Relaxed structures from a DFT study of interstitial F in a stack of monoclinic HfO2(010) between TiN(001) electrodes with 7.5 more O per nm²

They can include metastable forms and reference structures, such as a clean host or a free molecule. Learned potentials proposed many of the starting structures, and made any amorphous part.

A periodic cell (FHf56N60O128Ti60), relaxed in r2SCAN:
305
Lattice="10.59 0 0 3.6134 10.0883 0 0.1705 -0.6816 30.7804" pbc="T T T"
Ti 1.558 4.228 0.019
Ti 3.873 5.946 0.007
Ti 12.747 8.462 0.022
Ti 3.281 1.695 0.137
N 8.272 7.215 0.116
N 10.084 4.789 0.183
N 5.934 5.452 0.209
N 12.426 6.35 0.235
N 10.699 8.869 0.226
N 9.556 0.358 0.32
N 5.283 1.398 0.328
N 1.206 2.143 0.299
N 7.574 3.051 0.294
N 3.579 3.83 0.272
N 4.246 7.956 0.313
N 6.563 9.689 0.323
Ti 10.013 4.699 2.106
Ti 8.306 7.202 2.051
N 7.378 0.885 2.228
Ti 7.684 2.979 2.187
N 12.08 4.249 2.248
N 8.007 5.111 2.221
Ti 5.959 5.506 2.232
Ti 10.644 8.869 2.215
N 0.911 0.024 2.337
Ti 9.439 0.467 2.275
Ti 5.334 1.308 2.309
N 3.244 1.722 2.321
Ti 1.16 2.146 2.272
N 5.625 3.414 2.343
Ti 3.59 3.823 2.33
N 3.886 5.919 2.274
Ti 12.401 6.35 2.275
N 10.34 6.777 2.315
N 6.284 7.581 2.342
Ti 4.229 8.012 2.331
N 12.73 8.438 2.291
N 8.626 9.269 2.317
Ti 6.582 9.663 2.3
N 9.725 2.583 2.361
N 9.421 0.456 4.438
Ti 7.379 0.891 4.431
N 5.317 1.293 4.447
Ti 3.254 1.713 4.431
N 1.186 2.145 4.436
Ti 9.72 2.599 4.435
N 7.685 2.984 4.441
Ti 5.649 3.382 4.441
N 3.564 3.82 4.433
Ti 12.068 4.271 4.401
N 10.04 4.674 4.446
Ti 8.004 5.076 4.411
N 5.958 5.495 4.407
Ti 3.889 5.922 4.446
N 12.399 6.344 4.432
Ti 10.319 6.769 4.421
N 8.321 7.173 4.417
N 4.211 8.012 4.42
Ti 12.691 8.422 4.414
N 10.676 8.865 4.419
Ti 8.658 9.252 4.449
N 6.58 9.691 4.445
Ti 0.874 0.029 4.471
Ti 6.331 7.583 4.458
N 7.979 5.055 6.395
N 0.893 0.002 6.526
N 3.231 1.734 6.529
N 9.722 2.598 6.541
Ti 3.523 3.801 6.547
N 12.046 4.256 6.53
Ti 6.014 5.489 6.545
N 10.383 6.792 6.458
Ti 4.167 7.983 6.485
N 12.732 8.407 6.503
N 8.643 9.264 6.503
Ti 6.641 9.669 6.542
Ti 9.388 0.454 6.584
N 7.372 0.883 6.648
Ti 5.323 1.299 6.603
Ti 1.143 2.205 6.649
N 5.63 3.399 6.559
N 3.898 5.903 6.566
N 6.328 7.577 6.594
Ti 7.723 2.967 6.723
Ti 12.376 6.336 6.663
Ti 10.67 8.848 6.696
Ti 9.997 4.723 6.766
Ti 8.404 7.029 7.008
Ti 0.873 -0.123 8.539
N 1.211 1.91 8.534
N 3.602 3.834 8.543
N 9.333 5.594 8.471
N 9.454 0.208 8.577
N 5.129 1.407 8.553
N 6.025 5.528 8.595
Ti 4.077 5.962 8.629
N 4.209 7.976 8.601
N 10.767 8.855 8.629
N 6.489 9.758 8.584
N 7.6 2.99 8.676
N 12.519 6.356 8.689
N 8.201 7.816 8.798
Ti 5.569 3.352 8.854
Ti 6.235 7.729 8.955
Ti 7.574 0.846 9.08
Ti 3.095 1.819 9.122
Ti 12.73 8.253 9.308
Ti 9.857 7.19 9.549
Ti 8.385 9.743 9.521
F 10.858 3.903 9.652
Ti 7.99 4.729 9.688
Ti 2.16 4.599 9.806
Ti 10.434 1.911 10.113
O 0.83 0.377 10.502
O 6.417 0.41 10.485
O 3.819 5.562 10.598
O 3.662 0.742 10.728
O 8.703 1.201 10.67
O 2.554 2.935 10.662
O 5.527 3.284 10.651
O 6.054 7.953 10.836
O 11.346 7.906 10.892
O 6.866 5.538 11.033
O 3.145 8.253 11.018
O 8.655 3.732 11.124
O 9.324 6.142 11.068
O 8.67 8.535 11.071
O 12.029 5.342 11.322
O 10.673 2.522 11.776
Hf 5.143 4.784 11.931
Hf 4.829 9.114 11.95
Hf 10.269 9.243 12.086
Hf 10.29 4.684 12.157
Hf 7.621 7.014 12.228
Hf 3.107 1.901 12.358
Hf 12.788 6.979 12.35
Hf 8.457 2.145 12.475
O 1.612 0.716 13.069
O 6.898 0.903 13.077
O 4.506 3.278 13.246
O 6.085 5.975 13.292
O 3.502 5.722 13.402
O 6.386 8.414 13.413
O 1.955 3.204 13.519
O 11.354 5.881 13.523
O 3.701 8.27 13.481
O 9.044 8.309 13.519
O 11.682 8.404 13.47
O 4.233 0.796 13.649
O 7.156 3.343 13.558
O 8.727 5.757 13.559
O 9.48 0.828 13.666
O 9.753 3.413 13.718
Hf 11.114 1.943 14.378
Hf 5.769 2.002 14.433
Hf 4.965 7.027 14.562
Hf 10.189 7.003 14.661
Hf 3.072 4.243 14.889
Hf 7.614 9.296 14.912
Hf 8.349 4.234 15.033
Hf 12.911 9.319 14.961
O 0.416 0.27 15.608
O 5.712 0.286 15.618
O 4.716 5.343 15.678
O 4.296 2.87 15.946
O 9.934 5.387 15.86
O 1.645 2.867 15.996
O 6.936 2.877 16.044
O 6.152 7.94 15.987
O 11.448 7.947 16.02
O 9.593 2.865 16.125
O 3.495 7.912 16.064
O 8.77 7.938 16.098
O 3.037 0.294 16.348
O 7.333 5.409 16.328
O 12.682 5.36 16.277
O 8.336 0.3 16.384
Hf 11.027 4.226 17.099
Hf 5.716 4.268 17.08
Hf 4.931 9.307 17.089
Hf 10.217 9.329 17.103
Hf 3.047 1.997 17.483
Hf 7.509 7.043 17.549
Hf 12.806 7.022 17.525
Hf 8.349 2.003 17.551
O 1.342 0.934 18.191
O 6.632 0.932 18.226
O 5.803 5.97 18.246
O 11.141 5.946 18.266
O 4.466 3.369 18.522
O 1.835 3.375 18.626
O 7.116 3.398 18.643
O 9.777 3.38 18.606
O 3.655 8.42 18.572
O 6.301 8.434 18.622
O 8.958 8.428 18.588
O 11.602 8.42 18.632
O 3.175 5.952 18.948
O 3.975 0.932 18.97
O 9.282 0.919 18.994
O 8.464 5.959 18.961
Hf 5.687 1.996 19.669
Hf 10.998 1.977 19.673
Hf 4.865 7.037 19.675
Hf 10.172 7.028 19.671
Hf 3.099 4.249 20.095
Hf 8.398 4.247 20.112
Hf 7.579 9.303 20.097
Hf 12.869 9.286 20.107
O 0.389 0.254 20.787
O 5.67 0.279 20.797
O 4.797 5.327 20.822
O 10.088 5.33 20.837
O 1.673 2.853 21.141
O 6.145 7.897 21.132
O 11.438 7.891 21.146
O 9.615 2.847 21.201
O 4.315 2.862 21.185
O 6.963 2.859 21.15
O 3.497 7.906 21.236
O 8.793 7.917 21.219
O 7.437 5.326 21.534
O 12.74 5.317 21.526
O 3.022 0.259 21.561
O 8.314 0.257 21.562
Hf 11.045 4.233 22.235
Hf 5.755 4.253 22.243
Hf 4.929 9.281 22.263
Hf 10.217 9.288 22.26
Hf 3.057 1.966 22.67
Hf 8.344 1.963 22.682
Hf 7.534 7.041 22.677
Hf 12.826 7.02 22.688
O 1.34 0.899 23.392
O 6.63 0.897 23.417
O 5.885 5.912 23.487
O 11.188 5.89 23.467
O 4.484 3.364 23.692
O 9.774 3.365 23.686
O 6.326 8.42 23.736
O 8.97 8.415 23.749
O 1.822 3.337 23.763
O 7.107 3.339 23.77
O 3.676 8.415 23.786
O 11.614 8.4 23.762
O 8.573 5.933 24.016
O 3.984 0.926 24.144
O 9.268 0.899 24.134
O 3.265 5.938 24.052
Hf 10.965 1.971 24.831
Hf 10.206 7.013 24.819
Hf 5.671 1.98 24.861
Hf 4.91 7.047 24.851
Hf 3.048 4.241 25.163
Hf 8.323 4.276 25.165
Hf 7.533 9.308 25.302
Hf 12.85 9.277 25.313
O 5.539 0.332 26.124
O 10.812 0.352 26.062
O 9.527 2.962 26.223
O 6.139 8.01 26.217
O 1.615 2.809 26.329
O 6.885 2.888 26.33
O 4.29 3.026 26.278
O 9.806 5.504 26.266
O 4.481 5.564 26.293
O 8.819 7.945 26.296
O 11.497 7.882 26.253
O 12.444 5.264 26.384
O 7.176 5.359 26.39
O 3.542 7.983 26.447
O 2.86 0.395 26.642
O 8.119 0.297 26.658
Hf 10.245 9.12 27.32
Hf 4.98 9.299 27.35
Hf 10.968 4.159 27.517
Hf 5.693 4.408 27.576
Hf 8.297 2.071 27.66
Hf 2.798 6.464 27.706
Hf 8.281 6.508 27.73
Hf 3.153 2.119 27.779
O 10.011 2.614 28.602
O 11.649 5.704 28.635
O 4.921 2.795 28.697
O 6.575 5.923 28.697
O 9.932 7.483 28.731
O 9.226 5.035 28.837
O 0.586 0.295 28.941
O 1.907 3.289 28.896
O 7.245 3.403 28.9
O 4.021 5.334 28.872
O 7.653 8.137 28.884
O 12.992 7.921 29.027
O 5.225 8.177 29.03
O 6.298 -0.17 29.104
O 3.273 0.738 29.168
O 8.513 0.764 29.2
Ti 10.197 1.403 30.036
Ti 10.557 6.124 30.118
Ti 6.399 7.071 30.224
Ti 8.861 8.599 30.205
Ti 5.755 2.806 30.439
Ti 8.194 4.328 30.41
Ti 4.778 9.279 30.539
Ti 7.468 0.266 30.666

A periodic cell (FHf56N60O128Ti60), relaxed in r2SCAN:
305
Lattice="10.59 0 0 3.6134 10.0883 0 0.1705 -0.6816 30.7804" pbc="T T T"
Ti 12.095 4.243 0.034
Ti 3.843 5.96 0.016
Ti 12.715 8.489 0.023
Ti 3.263 1.722 0.145
N 8.256 7.215 0.123
N 10.047 4.807 0.199
N 5.896 5.489 0.213
N 12.387 6.372 0.237
N 10.672 8.899 0.238
N 9.541 0.363 0.326
N 5.262 1.419 0.333
N 1.183 2.159 0.303
N 7.537 3.078 0.307
N 3.558 3.844 0.276
N 4.22 7.969 0.321
N 6.547 9.69 0.327
Ti 8.279 7.221 2.057
N 7.351 0.915 2.238
Ti 7.659 3.012 2.177
N 12.061 4.271 2.239
Ti 9.997 4.715 2.195
N 7.967 5.135 2.248
Ti 5.942 5.527 2.23
Ti 10.614 8.879 2.24
N 0.884 0.038 2.339
Ti 9.407 0.505 2.271
Ti 5.305 1.337 2.326
N 3.221 1.738 2.32
Ti 1.143 2.149 2.276
Ti 3.548 3.855 2.33
N 3.851 5.945 2.283
Ti 12.358 6.377 2.261
N 10.31 6.806 2.325
Ti 4.192 8.038 2.343
N 12.699 8.458 2.301
N 8.598 9.286 2.326
Ti 6.561 9.678 2.302
N 9.696 2.591 2.356
N 5.599 3.442 2.359
N 6.257 7.6 2.353
N 9.389 0.475 4.435
Ti 7.339 0.916 4.446
Ti 3.24 1.751 4.431
N 1.163 2.17 4.431
Ti 9.682 2.592 4.426
N 7.65 3.012 4.447
N 3.542 3.845 4.437
Ti 12.066 4.276 4.391
N 10.008 4.691 4.431
Ti 7.958 5.104 4.43
N 5.91 5.527 4.436
Ti 3.844 5.947 4.443
N 12.37 6.375 4.42
Ti 10.31 6.814 4.429
N 4.173 8.038 4.431
Ti 12.674 8.455 4.429
N 10.643 8.9 4.44
N 6.547 9.713 4.443
Ti 0.849 0.064 4.479
N 5.286 1.325 4.452
Ti 5.614 3.436 4.458
N 8.285 7.196 4.469
Ti 6.265 7.584 4.468
Ti 8.617 9.28 4.454
N 7.959 5.058 6.448
N 0.873 0.046 6.533
N 3.213 1.755 6.541
N 9.699 2.589 6.515
Ti 3.455 3.874 6.548
N 12.05 4.285 6.509
Ti 10.045 4.658 6.507
N 10.341 6.786 6.505
Ti 4.126 8.012 6.501
N 12.68 8.455 6.527
N 8.604 9.307 6.516
Ti 6.619 9.7 6.524
Ti 9.348 0.522 6.587
N 7.339 0.936 6.644
Ti 5.29 1.347 6.575
Ti 1.153 2.207 6.587
N 5.592 3.44 6.595
Ti 5.939 5.516 6.636
N 3.823 5.947 6.593
N 6.238 7.61 6.598
Ti 10.617 8.878 6.635
Ti 7.702 3.032 6.759
Ti 12.321 6.385 6.754
Ti 8.341 7.105 6.792
Ti 0.933 -0.065 8.51
N 9.429 0.306 8.588
N 5.166 1.43 8.59
N 1.223 2.104 8.597
N 3.464 3.904 8.596
N 5.82 5.587 8.609
N 8.661 6.287 8.62
N 4.132 8.03 8.631
N 6.522 9.744 8.601
N 7.571 3.071 8.707
F 10.316 4.422 8.686
N 12.429 6.486 8.66
N 8.109 7.567 8.73
N 10.614 9.009 8.661
Ti 5.494 3.427 8.845
Ti 3.845 5.961 8.831
Ti 6.106 7.732 8.939
Ti 7.432 0.906 9.115
Ti 3.175 1.761 9.164
Ti 12.776 8.412 9.29
Ti 1.62 3.998 9.537
Ti 8.419 9.759 9.494
Ti 9.972 7.387 9.598
Ti 7.949 4.735 9.835
Ti 10.275 1.702 9.949
O 0.832 0.41 10.497
O 6.351 0.49 10.573
O 5.54 3.375 10.646
O 2.758 2.961 10.692
O 3.698 0.676 10.787
O 8.65 1.129 10.794
O 3.898 5.884 10.828
O 6.094 7.996 10.841
O 10.902 3.095 10.92
O 11.391 7.903 10.893
O 11.984 5.272 10.994
O 6.828 5.58 11.029
O 9.305 6.088 11.004
O 13.706 8.392 11.018
O 8.802 8.459 10.968
O 8.564 3.711 11.241
Hf 5.127 4.803 11.993
Hf 4.839 9.126 11.958
Hf 10.323 4.719 12.071
Hf 12.914 6.781 12.078
Hf 10.331 9.246 12.109
Hf 7.636 7.04 12.223
Hf 3.12 1.895 12.372
Hf 8.352 2.12 12.54
O 1.535 0.782 13.003
O 6.85 0.886 13.155
O 4.509 3.257 13.285
O 11.424 5.908 13.339
O 6.137 5.982 13.303
O 3.527 5.68 13.436
O 6.413 8.432 13.416
O 1.931 3.201 13.528
O 9.815 3.303 13.532
O 3.747 8.232 13.456
O 9.065 8.31 13.464
O 11.699 8.4 13.459
O 7.134 3.354 13.616
O 8.769 5.766 13.553
O 4.189 0.804 13.731
O 9.484 0.821 13.664
Hf 11.12 1.934 14.455
Hf 5.752 1.995 14.508
Hf 4.986 7.012 14.571
Hf 10.287 7.005 14.575
Hf 3.118 4.202 14.895
Hf 7.649 9.265 14.935
Hf 12.949 9.255 14.908
Hf 8.43 4.241 14.998
O 0.47 0.216 15.587
O 5.737 0.254 15.644
O 4.792 5.299 15.667
O 10.082 5.331 15.738
O 1.705 2.834 16.018
O 4.342 2.84 15.979
O 9.66 2.833 16.048
O 6.206 7.906 15.988
O 11.508 7.904 16.001
O 6.996 2.848 16.063
O 3.548 7.873 16.057
O 8.846 7.881 16.062
O 2.168 5.329 16.287
O 7.445 5.359 16.339
O 3.084 0.256 16.378
O 8.394 0.26 16.364
Hf 5.781 4.246 17.094
Hf 11.09 4.214 17.092
Hf 4.974 9.281 17.094
Hf 10.281 9.29 17.092
Hf 3.094 1.969 17.508
Hf 8.397 1.968 17.523
Hf 7.571 7.028 17.54
Hf 12.859 7.002 17.522
O 1.377 0.913 18.19
O 6.69 0.903 18.218
O 11.172 5.932 18.237
O 5.86 5.955 18.233
O 4.521 3.348 18.53
O 1.88 3.357 18.631
O 7.169 3.367 18.645
O 9.819 3.353 18.561
O 3.702 8.397 18.569
O 6.351 8.411 18.622
O 9.003 8.405 18.569
O 11.652 8.393 18.628
O 3.219 5.932 18.95
O 4.023 0.91 18.982
O 9.322 0.898 18.988
O 8.51 5.941 18.959
Hf 5.744 1.969 19.67
Hf 11.034 1.961 19.672
Hf 4.914 7.016 19.674
Hf 10.217 7.01 19.67
Hf 3.147 4.23 20.103
Hf 8.441 4.228 20.108
Hf 7.622 9.279 20.104
Hf 12.913 9.27 20.109
O 0.434 0.237 20.781
O 5.721 0.251 20.791
O 4.849 5.306 20.814
O 10.145 5.304 20.816
O 1.715 2.836 21.14
O 6.188 7.88 21.131
O 11.481 7.875 21.143
O 4.362 2.84 21.186
O 7.007 2.84 21.151
O 9.656 2.83 21.188
O 3.543 7.888 21.233
O 8.838 7.892 21.212
O 2.201 5.299 21.531
O 7.486 5.305 21.533
O 3.068 0.24 21.564
O 8.362 0.239 21.566
Hf 5.797 4.234 22.248
Hf 11.089 4.218 22.238
Hf 4.97 9.266 22.269
Hf 10.262 9.271 22.267
Hf 8.383 1.948 22.685
Hf 3.094 1.953 22.672
Hf 7.573 7.025 22.68
Hf 12.867 7.008 22.692
O 1.373 0.889 23.388
O 6.665 0.886 23.411
O 5.92 5.901 23.482
O 11.221 5.882 23.459
O 4.517 3.354 23.691
O 9.807 3.351 23.678
O 6.365 8.406 23.738
O 9.008 8.4 23.745
O 1.857 3.324 23.764
O 7.143 3.325 23.77
O 3.714 8.402 23.786
O 11.653 8.387 23.767
O 8.609 5.92 24.015
O 4.019 0.913 24.142
O 9.3 0.887 24.14
O 3.299 5.927 24.054
Hf 10.996 1.961 24.835
Hf 10.241 6.999 24.826
Hf 5.702 1.97 24.863
Hf 4.944 7.033 24.858
Hf 3.077 4.233 25.173
Hf 8.35 4.269 25.172
Hf 7.567 9.302 25.308
Hf 12.884 9.269 25.326
O 5.581 0.319 26.117
O 10.854 0.339 26.059
O 9.548 2.948 26.221
O 6.174 8.001 26.221
O 1.636 2.803 26.332
O 6.904 2.886 26.33
O 4.311 3.009 26.277
O 9.829 5.494 26.262
O 4.507 5.551 26.287
O 8.853 7.939 26.296
O 11.531 7.869 26.263
O 12.468 5.256 26.388
O 7.198 5.353 26.387
O 3.577 7.977 26.453
O 2.9 0.391 26.646
O 8.157 0.287 26.673
Hf 10.275 9.112 27.334
Hf 5.021 9.294 27.359
Hf 10.984 4.154 27.525
Hf 5.709 4.405 27.582
Hf 8.303 2.074 27.67
Hf 2.794 6.476 27.714
Hf 8.283 6.515 27.732
Hf 3.16 2.126 27.791
O 10.013 2.615 28.607
O 11.646 5.71 28.631
O 4.919 2.805 28.707
O 6.572 5.926 28.689
O 9.927 7.487 28.738
O 9.23 5.042 28.833
O 0.575 0.278 28.938
O 1.902 3.294 28.901
O 7.251 3.417 28.9
O 4.012 5.346 28.878
O 7.64 8.138 28.88
O 12.96 7.935 29.025
O 5.21 8.159 29.035
O 6.27 -0.165 29.103
O 3.242 0.74 29.175
O 8.483 0.783 29.22
Ti 10.197 1.381 30.029
Ti 10.552 6.127 30.126
Ti 6.38 7.053 30.232
Ti 8.837 8.608 30.206
Ti 8.227 4.342 30.414
Ti 5.737 2.836 30.456
Ti 4.773 9.263 30.548
Ti 7.425 0.277 30.68

A periodic cell (FHf56N60O128Ti60), relaxed in r2SCAN:
305
Lattice="10.59 0 0 3.6134 10.0883 0 0.1705 -0.6816 30.7804" pbc="T T T"
Ti 1.591 4.239 0.025
Ti 3.897 5.971 0.037
Ti 12.763 8.48 0.027
Ti 3.305 1.722 0.148
N 8.302 7.23 0.137
N 10.098 4.839 0.21
N 5.964 5.476 0.225
N 12.444 6.375 0.249
N 10.719 8.879 0.239
N 9.587 0.37 0.323
N 5.314 1.431 0.336
N 1.229 2.166 0.307
N 7.602 3.092 0.309
N 3.6 3.853 0.279
N 4.274 7.975 0.323
N 6.594 9.702 0.332
Ti 10.041 4.721 2.117
Ti 8.329 7.227 2.064
N 7.408 0.918 2.227
Ti 7.709 3.012 2.198
Ti 5.993 5.532 2.237
N 0.938 0.045 2.337
Ti 9.466 0.484 2.27
Ti 5.361 1.34 2.318
N 3.276 1.745 2.324
Ti 1.192 2.169 2.291
Ti 3.617 3.856 2.349
N 12.107 4.279 2.254
N 8.031 5.143 2.274
N 3.917 5.948 2.283
Ti 12.436 6.373 2.291
Ti 4.247 8.044 2.345
N 12.757 8.462 2.304
Ti 10.678 8.9 2.26
N 8.654 9.294 2.327
Ti 6.613 9.684 2.31
N 9.752 2.616 2.371
N 5.658 3.443 2.366
N 10.357 6.79 2.385
N 6.316 7.606 2.361
N 9.452 0.484 4.434
Ti 7.402 0.904 4.43
N 5.348 1.33 4.446
Ti 3.296 1.752 4.426
N 1.223 2.172 4.439
Ti 9.739 2.58 4.426
N 3.6 3.851 4.438
Ti 12.119 4.272 4.415
N 5.985 5.529 4.441
Ti 3.906 5.95 4.436
Ti 10.375 6.81 4.426
N 4.239 8.044 4.437
Ti 12.739 8.462 4.44
N 10.704 8.887 4.445
N 6.603 9.723 4.444
Ti 0.913 0.078 4.474
N 7.71 3.027 4.457
Ti 5.676 3.453 4.47
N 10.071 4.687 4.485
Ti 8.032 5.117 4.48
N 12.431 6.373 4.452
N 8.341 7.211 4.481
Ti 6.329 7.598 4.47
Ti 8.67 9.276 4.453
N 3.277 1.756 6.525
N 9.766 2.595 6.514
Ti 3.546 3.861 6.523
N 8.008 5.106 6.48
N 10.432 6.844 6.55
Ti 4.213 8.033 6.515
N 12.768 8.46 6.532
N 8.669 9.318 6.506
Ti 6.645 9.725 6.531
N 0.933 0.06 6.554
Ti 9.441 0.519 6.604
N 7.396 0.946 6.642
Ti 5.329 1.32 6.564
Ti 1.227 2.206 6.591
N 5.655 3.437 6.598
N 12.104 4.28 6.564
Ti 10.087 4.614 6.614
N 3.926 5.945 6.598
N 6.317 7.635 6.615
Ti 10.721 9.011 6.617
Ti 7.74 2.988 6.725
Ti 6.001 5.561 6.651
Ti 12.515 6.354 6.695
Ti 8.385 7.21 6.826
N 10.017 6.255 7.742
Ti 0.964 -0.044 8.574
N 9.467 0.311 8.567
N 5.221 1.4 8.592
N 1.341 2.102 8.625
N 3.578 3.887 8.588
N 5.952 5.607 8.624
N 12.617 6.425 8.644
N 4.221 8.047 8.626
N 10.739 8.946 8.615
N 6.531 9.78 8.609
N 7.614 2.994 8.674
Ti 5.546 3.373 8.729
N 8.172 7.747 8.74
F 10.309 3.921 8.893
Ti 3.954 5.97 8.857
Ti 6.239 7.736 8.958
Ti 7.452 0.876 9.096
Ti 3.254 1.751 9.2
Ti 12.748 8.364 9.208
Ti 1.783 4.011 9.433
Ti 9.884 7.262 9.46
Ti 8.415 9.702 9.502
Ti 10.23 1.915 9.857
Ti 7.712 4.585 9.991
O 9.277 5.734 10.435
O 0.75 0.449 10.466
O 6.354 0.373 10.557
O 5.814 3.538 10.572
O 8.629 1.159 10.715
O 2.807 3.009 10.706
O 3.706 0.685 10.813
O 3.906 5.867 10.838
O 11.941 5.156 10.947
O 11.245 7.761 10.861
O 6.024 8.079 10.867
O 13.572 8.371 10.967
O 6.797 5.712 11.136
O 8.712 8.322 11.051
O 10.821 2.85 11.239
O 8.442 3.643 11.303
Hf 4.68 9.166 11.907
Hf 10.226 4.676 11.98
Hf 5.131 4.79 12.026
Hf 12.833 6.71 12.023
Hf 10.256 9.15 12.084
Hf 7.469 7.191 12.332
Hf 3.028 1.875 12.376
Hf 8.325 2.009 12.531
O 1.458 0.756 13.018
O 6.799 0.814 13.147
O 4.471 3.224 13.24
O 11.323 5.87 13.25
O 3.448 5.658 13.435
O 8.735 5.771 13.388
O 6.066 5.948 13.407
O 3.648 8.214 13.429
O 11.627 8.341 13.441
O 9.734 3.299 13.543
O 8.971 8.325 13.531
O 6.288 8.447 13.466
O 9.455 0.765 13.647
O 1.889 3.173 13.565
O 7.081 3.293 13.572
O 4.104 0.797 13.744
Hf 11.053 1.93 14.454
Hf 5.695 1.962 14.479
Hf 10.227 6.977 14.539
Hf 4.875 7.021 14.587
Hf 3.056 4.194 14.905
Hf 8.348 4.224 14.937
Hf 12.876 9.222 14.901
Hf 7.577 9.277 14.978
O 0.389 0.208 15.6
O 5.657 0.254 15.663
O 4.694 5.31 15.701
O 10 5.315 15.685
O 1.627 2.823 16.036
O 4.281 2.832 15.966
O 6.932 2.845 16.033
O 9.575 2.834 16.035
O 6.126 7.905 16.003
O 11.433 7.885 15.982
O 3.465 7.866 16.059
O 8.78 7.868 16.071
O 8.317 0.247 16.344
O 12.664 5.324 16.266
O 7.379 5.355 16.306
O 3.008 0.262 16.4
Hf 5.723 4.238 17.077
Hf 11.003 4.209 17.073
Hf 4.902 9.285 17.104
Hf 10.217 9.271 17.086
Hf 3.029 1.977 17.515
Hf 8.329 1.956 17.509
Hf 7.505 7.011 17.534
Hf 12.788 6.984 17.52
O 1.322 0.909 18.206
O 6.63 0.89 18.212
O 5.805 5.937 18.235
O 11.094 5.927 18.218
O 4.461 3.344 18.523
O 9.754 3.343 18.552
O 1.811 3.364 18.631
O 7.11 3.355 18.632
O 3.64 8.386 18.568
O 6.29 8.4 18.625
O 8.941 8.397 18.573
O 11.592 8.382 18.618
O 3.157 5.923 18.944
O 3.964 0.907 18.984
O 9.266 0.889 18.974
O 8.451 5.93 18.953
Hf 5.687 1.961 19.662
Hf 10.973 1.962 19.671
Hf 4.859 7.008 19.67
Hf 10.156 7.004 19.668
Hf 3.092 4.221 20.099
Hf 8.384 4.218 20.099
Hf 7.567 9.271 20.098
Hf 12.858 9.264 20.102
O 0.375 0.234 20.782
O 5.668 0.245 20.788
O 4.794 5.3 20.813
O 10.093 5.295 20.809
O 1.664 2.829 21.14
O 6.954 2.834 21.144
O 6.135 7.872 21.13
O 11.43 7.87 21.135
O 4.311 2.835 21.184
O 9.602 2.826 21.185
O 3.491 7.883 21.229
O 8.787 7.885 21.21
O 7.438 5.299 21.529
O 12.74 5.294 21.527
O 3.018 0.233 21.562
O 8.31 0.236 21.559
Hf 5.75 4.228 22.241
Hf 11.041 4.215 22.233
Hf 4.921 9.263 22.261
Hf 10.214 9.268 22.26
Hf 3.051 1.945 22.672
Hf 8.338 1.943 22.683
Hf 7.527 7.017 22.678
Hf 12.823 7.001 22.688
O 1.331 0.883 23.388
O 6.622 0.882 23.41
O 5.877 5.894 23.48
O 11.177 5.877 23.455
O 4.48 3.347 23.689
O 9.768 3.346 23.678
O 6.321 8.402 23.734
O 8.964 8.398 23.743
O 1.819 3.322 23.762
O 7.105 3.323 23.769
O 3.67 8.399 23.782
O 11.611 8.384 23.756
O 8.566 5.917 24.019
O 3.979 0.911 24.146
O 9.259 0.887 24.138
O 3.258 5.923 24.053
Hf 10.963 1.96 24.834
Hf 10.202 7.002 24.82
Hf 5.67 1.97 24.866
Hf 4.905 7.032 24.85
Hf 3.047 4.224 25.169
Hf 8.32 4.259 25.173
Hf 7.532 9.295 25.304
Hf 12.847 9.265 25.316
O 5.543 0.32 26.12
O 10.815 0.337 26.056
O 9.532 2.95 26.226
O 11.491 7.878 26.246
O 6.137 7.997 26.214
O 1.616 2.799 26.33
O 6.892 2.876 26.33
O 4.293 3.008 26.276
O 4.488 5.549 26.289
O 9.813 5.491 26.263
O 8.821 7.935 26.295
O 7.187 5.349 26.401
O 12.455 5.257 26.392
O 3.542 7.968 26.445
O 8.131 0.286 26.676
O 2.866 0.379 26.654
Hf 10.248 9.115 27.328
Hf 4.981 9.285 27.35
Hf 10.976 4.16 27.523
Hf 5.698 4.415 27.593
Hf 8.303 2.069 27.673
Hf 2.811 6.453 27.721
Hf 8.293 6.505 27.738
Hf 3.162 2.111 27.787
O 10.018 2.626 28.613
O 11.664 5.7 28.642
O 4.928 2.801 28.701
O 6.593 5.926 28.709
O 9.95 7.485 28.733
O 9.24 5.04 28.843
O 0.616 0.308 28.937
O 1.922 3.292 28.899
O 7.25 3.406 28.903
O 4.046 5.342 28.882
O 7.674 8.134 28.895
O 13.009 7.923 29.028
O 5.249 8.187 29.038
O 6.313 -0.167 29.111
O 3.302 0.742 29.181
O 8.526 0.778 29.221
Ti 10.227 1.4 30.034
Ti 10.581 6.141 30.127
Ti 6.423 7.085 30.237
Ti 8.883 8.61 30.217
Ti 5.772 2.819 30.445
Ti 8.205 4.34 30.414
Ti 4.815 9.291 30.551
Ti 7.482 0.277 30.69
